Relaxed crystal structures

KMn2HTe2 (Pmmn), relaxed in r2SCAN+rVV10:
{"group": "Pmmn", "origin": 2, "cell": {"a": 10.094, "b": 4.386, "c": 7.43}, "sites": [["K", "2b", 0.25, 0.75, 0.511], ["Mn", "4f", 0.087, 0.25, 0.1068], ["Te", "4f", 0.0373, 0.25, 0.7528], ["H", "2a", 0.25, 0.25, 0.203]]}

KMn2HTe2 (P4/mmm), relaxed in r2SCAN+rVV10:
{"group": "P4/mmm", "cell": {"a": 4.168, "c": 8.09}, "sites": [["K", "1b", 0, 0, 0.5], ["Mn", "2f", 0, 0.5, 0], ["Te", "2h", 0.5, 0.5, 0.2386], ["H", "1a", 0, 0, 0]]}

KMnHTe (P3m1), relaxed in r2SCAN+rVV10:
{"group": "P3m1", "cell": {"a": 4.476, "c": 5.922}, "sites": [["K", "1c", "2/3", "1/3", 0.41], ["Mn", "1a", 0, 0, -0.0194], ["Te", "1b", "1/3", "2/3", 0.8315], ["H", "1a", 0, 0, 0.2739]]}

NaMnHTe (P-6m2), relaxed in r2SCAN+rVV10:
{"group": "P-6m2", "cell": {"a": 4.696, "c": 4.031}, "sites": [["Na", "1a", 0, 0, 0], ["Mn", "1d", "1/3", "2/3", 0.5], ["H", "1c", "1/3", "2/3", 0], ["Te", "1f", "2/3", "1/3", 0.5]]}

KMnHTe (Cmcm), relaxed in r2SCAN+rVV10:
{"group": "Cmcm", "cell": {"a": 4.65, "b": 13.327, "c": 6.551}, "sites": [["K", "4c", 0, 0.3727, 0.25], ["Mn", "4c", 0, 0.0709, 0.25], ["Te", "4c", 0, 0.6701, 0.25], ["H", "4a", 0, 0, 0]]}

BaMn2OTe2 (Pmmn), relaxed in r2SCAN+rVV10:
{"group": "Pmmn", "origin": 2, "cell": {"a": 10.446, "b": 4.348, "c": 7.209}, "sites": [["Ba", "2b", 0.25, 0.75, 0.4715], ["Mn", "4f", 0.0901, 0.25, 0.1242], ["Te", "4f", 0.0524, 0.25, 0.7531], ["O", "2a", 0.25, 0.25, 0.256]]}

LaMn2NTe2 (Pmmn), relaxed in r2SCAN:
{"group": "Pmmn", "origin": 2, "cell": {"a": 10.249, "b": 4.149, "c": 7.086}, "sites": [["La", "2b", 0.25, 0.75, 0.4528], ["Mn", "4f", 0.0975, 0.25, 0.1213], ["Te", "4f", 0.0574, 0.25, 0.7435], ["N", "2a", 0.25, 0.25, 0.2797]]}

SrMn2OTe2 (Pmmn), relaxed in r2SCAN+rVV10:
{"group": "Pmmn", "origin": 2, "cell": {"a": 10.266, "b": 4.224, "c": 7.041}, "sites": [["Sr", "2b", 0.25, 0.75, 0.4611], ["Mn", "4f", 0.0902, 0.25, 0.1232], ["Te", "4f", 0.0564, 0.25, 0.7438], ["O", "2a", 0.25, 0.25, 0.2663]]}

LaMn2NTe2 (Imm2), relaxed in r2SCAN:
{"group": "Imm2", "cell": {"a": 10.336, "b": 4.141, "c": 7.101}, "sites": [["La", "2b", 0, 0.5, 0.33], ["Mn", "4c", 0.1488, 0, -0.0033], ["Te", "4c", 0.194, 0, 0.6163], ["N", "2a", 0, 0, 0.1579]]}

BaMn2OTe2 (Imm2), relaxed in r2SCAN:
{"group": "Imm2", "cell": {"a": 10.783, "b": 4.361, "c": 7.163}, "sites": [["Ba", "2b", 0, 0.5, 0.348], ["Mn", "4c", 0.1578, 0, 0.0034], ["Te", "4c", 0.202, 0, 0.6232], ["O", "2a", 0, 0, 0.1281]]}

BaMn2NHTe2 (Imm2), relaxed in r2SCAN:
{"group": "Imm2", "cell": {"a": 10.836, "b": 4.719, "c": 6.914}, "sites": [["Ba", "2b", 0, 0.5, 0.382], ["Mn", "4c", 0.1614, 0, 0.025], ["Te", "4c", 0.2045, 0, 0.6344], ["N", "2a", 0, 0, 0.1513], ["H", "2a", 0, 0, 0.2986]]}

BaMn2OTe2 (Imm2), relaxed in r2SCAN+rVV10:
{"group": "Imm2", "cell": {"a": 10.715, "b": 4.329, "c": 7.123}, "sites": [["Ba", "2b", 0, 0.5, 0.348], ["Mn", "4c", 0.1573, 0, 0.0006], ["Te", "4c", 0.2012, 0, 0.6204], ["O", "2a", 0, 0, 0.1284]]}
